Cs3In3As2 (R-3m)

Cs3In3As2 was built from Cs3Ag3P2 (R-3m; itself a constructed crystal) by replacing Ag by In, then replacing P by As.

r2SCAN: meta-GGA DFT (VASP), gave the structure
HSE06: hybrid DFT (VASP), at the r2SCAN geometry
PBEsol: plane-wave DFT (VASP), relaxed for itself
PET-MAD-S 1.6: machine-learned potential, relaxed for itself

Computing times, on virtual CPUs of a shared Intel Xeon server
Method | k-points | One run
r2SCAN (VASP) | 7×7×7 | not given
r2SCAN (GPAW) | 7×7×7 | 9.4 min on 8 CPUs
PBEsol (VASP) | 7×7×7 | not given
SCAN+rVV10 (VASP) | 7×7×7 | not given
HSE06 (VASP) | 6×6×6 | not given
PET-MAD-S 1.6 | n/a | under 1 s on 1 CPU
One run is the wall time to compute the 8-atom cell from scratch, at fixed geometry with those k-points, plus any analysis of its bands, orbitals and charges, which differs between methods. HSE06 (VASP) takes its exact exchange from every second k-point along each axis.

A machine-learned potential finds that this structure, once disturbed, distorts and gains at least 151 meV per atom. HSE06 tends to make a metal's bands too wide and its moments too large, so a GGA is often nearer to measurement. The density of states is a broadened average over interpolated bands, and can be 20% or more from the value at the Fermi level itself. The k-mesh alone can make changes of about 3% in the density of states, so its trend here is hardly resolved. A review of the runs doubts the density of states, as the average over energy may be far from the value at the Fermi level itself, and can even change the other way.

The crystal is trigonal, R-3m (No. 166, hexagonal axes), with a = 6.138 Å, c = 25.950 Å. Its sites are As 6c (0, 0, 0.2583); In 9d (0, 1/2, 1/2); Cs 3a (0, 0, 0), 6c (0, 0, 0.4030).

Property | r2SCAN | HSE06 | PBEsol | PET-MAD-S 1.6
Formation energy (eV/atom) | −0.234 | n/a | −0.139 | −0.263
Volume per atom (Å³) | 35.27 | n/a | 33.46 | 34.94
Density of states at E_F (states/eV per atom) | 1.15 | 0.87 | 1.12 | n/a

It has no band gap in r2SCAN, and the states at the Fermi level are mainly As p. It has none in HSE06 either.

At 0 K, PET-MAD-S 1.6 finds almost no stiffness against one strain.